Relaxed structures: Fm-3m VH2(111) on Fm-3m Cu(100)

5 cells of VH2(111) on 6 of Cu(100), with [1-21] along [011]; the film is strained by +2.4% and −1.4% in the plane and −0.3% along its normal. The learned potential PET-MAD placed the film on the substrate, for up to three pairs of terminations. DFT then relaxed up to 6 Å on each side of the interface, with the rest of the substrate held and the rest of the film rigid, and the same atoms of each slab alone.

The interface (42 Cu, 40 H and 20 V atoms), relaxed in r2SCAN+rVV10:
102
Lattice="-5.0479 0 0 -2.5239 -7.5718 0 0 0 34.56" pbc="T T F"
Cu -5.048 -5.049 6.967
Cu -2.524 -5.049 6.967
Cu -5.048 -2.525 6.967
Cu -2.524 -2.525 6.967
Cu -5.048 -0.001 6.967
Cu -2.524 -0.001 6.967
Cu -6.311 -6.311 8.685
Cu -3.787 -6.311 8.685
Cu -3.787 -3.787 8.685
Cu -1.263 -3.787 8.685
Cu -3.787 -1.263 8.685
Cu -1.263 -1.263 8.685
Cu -5.047 -7.571 10.463
Cu -2.523 -7.571 10.463
Cu -5.047 -5.047 10.463
Cu -2.523 -5.047 10.463
Cu -5.047 -2.523 10.463
Cu -2.523 -2.523 10.463
Cu -6.31 -6.31 12.217
Cu -3.786 -6.31 12.217
Cu -3.786 -3.786 12.217
Cu -1.262 -3.786 12.217
Cu -3.786 -1.262 12.217
Cu -1.262 -1.262 12.217
Cu -7.568 -7.57 13.994
Cu -5.042 -5.049 13.99
Cu -2.524 -5.048 13.995
Cu -5.042 -2.523 13.99
Cu -2.526 -2.524 13.994
Cu -2.521 -0.001 13.994
Cu -6.299 -3.787 15.748
Cu -6.298 -6.319 15.76
Cu -3.783 -6.296 15.773
Cu -3.79 -3.784 15.782
Cu -3.783 -1.275 15.776
Cu -1.252 -1.254 15.756
Cu -7.565 -7.559 17.534
Cu -2.5 -5.041 17.509
Cu -2.499 -2.532 17.506
Cu -2.51 -0.013 17.525
Cu -5.073 -5.05 17.559
Cu -5.079 -2.519 17.563
H -4.594 -6.901 19.111
H -4.591 -3.848 19.06
H -4.591 -0.784 19.096
H -2.091 -5.338 19.154
H -2.095 -2.339 19.161
V -6.286 -3.837 19.749
V -6.288 -6.836 19.771
V -3.777 -5.382 19.805
V -3.778 -2.315 19.811
V -1.24 -0.849 19.765
H -2.957 -3.846 20.349
H -2.949 -6.89 20.353
H -5.478 -5.341 20.361
H -5.478 -2.339 20.363
H -2.952 -0.798 20.351
H -6.282 -6.867 21.567
H -3.757 -5.353 21.589
H -6.285 -3.839 21.553
H -3.757 -2.324 21.593
H -1.235 -0.811 21.562
V -2.936 -6.874 22.161
V -5.464 -5.348 22.162
V -2.933 -3.84 22.164
V -5.465 -2.328 22.162
V -2.934 -0.804 22.162
H -4.636 -6.864 22.753
H -2.114 -5.356 22.752
H -4.635 -3.839 22.755
H -2.115 -2.322 22.752
H -4.636 -0.814 22.753
H -2.923 -6.868 23.978
H -5.447 -5.354 23.978
H -2.923 -3.84 23.978
H -5.447 -2.325 23.978
H -2.923 -0.811 23.978
V -4.625 -6.867 24.562
V -2.101 -5.353 24.562
V -4.625 -3.839 24.562
V -2.101 -2.324 24.562
V -4.625 -0.81 24.562
H -6.328 -6.867 25.165
H -3.804 -5.353 25.165
H -1.281 -3.838 25.165
H -3.804 -2.324 25.165
H -1.281 -0.81 25.165
H -4.621 -6.875 26.389
H -2.097 -5.361 26.389
H -4.621 -3.846 26.389
H -2.097 -2.332 26.389
H -4.621 -0.818 26.389
V -6.328 -6.876 26.907
V -3.804 -5.362 26.907
V -6.328 -3.848 26.907
V -3.804 -2.333 26.907
V -1.28 -0.819 26.907
H -2.966 -6.874 27.671
H -5.49 -5.36 27.671
H -2.966 -3.845 27.671
H -5.49 -2.331 27.671
H -2.966 -0.817 27.671

The strained slab of Fm-3m VH2(111) alone (40 H and 20 V atoms), relaxed in r2SCAN+rVV10:
60
Lattice="-5.0479 0 0 -2.5239 -7.5718 0 0 0 22.4" pbc="T T F"
H -4.59 -6.874 6.845
H -2.067 -5.36 6.846
H -4.591 -3.845 6.846
H -2.067 -2.331 6.845
H -4.59 -0.817 6.845
V -6.287 -6.875 7.656
V -3.763 -5.361 7.656
V -6.287 -3.846 7.656
V -3.763 -2.332 7.656
V -1.239 -0.818 7.656
H -2.947 -6.875 8.17
H -5.472 -5.36 8.17
H -2.947 -3.846 8.17
H -5.471 -2.332 8.17
H -2.947 -0.817 8.17
H -6.282 -6.867 9.403
H -3.758 -5.353 9.403
H -6.282 -3.838 9.403
H -3.758 -2.324 9.403
H -1.234 -0.81 9.403
V -2.939 -6.867 9.995
V -5.463 -5.353 9.995
V -2.938 -3.839 9.995
V -5.463 -2.324 9.995
V -2.939 -0.81 9.995
H -4.638 -6.867 10.588
H -2.114 -5.353 10.588
H -4.638 -3.839 10.588
H -2.114 -2.324 10.588
H -4.638 -0.81 10.588
H -2.921 -6.866 11.812
H -5.445 -5.352 11.812
H -2.921 -3.838 11.812
H -5.445 -2.323 11.812
H -2.921 -0.809 11.812
V -4.623 -6.865 12.396
V -2.099 -5.351 12.396
V -4.623 -3.837 12.396
V -2.099 -2.322 12.396
V -4.623 -0.808 12.396
H -6.327 -6.865 12.999
H -3.803 -5.351 12.999
H -1.279 -3.836 12.999
H -3.803 -2.322 12.999
H -1.279 -0.808 12.999
H -4.619 -6.873 14.223
H -2.095 -5.359 14.223
H -4.619 -3.844 14.223
H -2.095 -2.33 14.223
H -4.619 -0.816 14.223
V -6.326 -6.874 14.741
V -3.802 -5.36 14.741
V -6.326 -3.846 14.741
V -3.802 -2.331 14.741
V -1.278 -0.817 14.741
H -2.965 -6.872 15.505
H -5.488 -5.358 15.505
H -2.965 -3.843 15.505
H -5.488 -2.329 15.505
H -2.965 -0.814 15.505
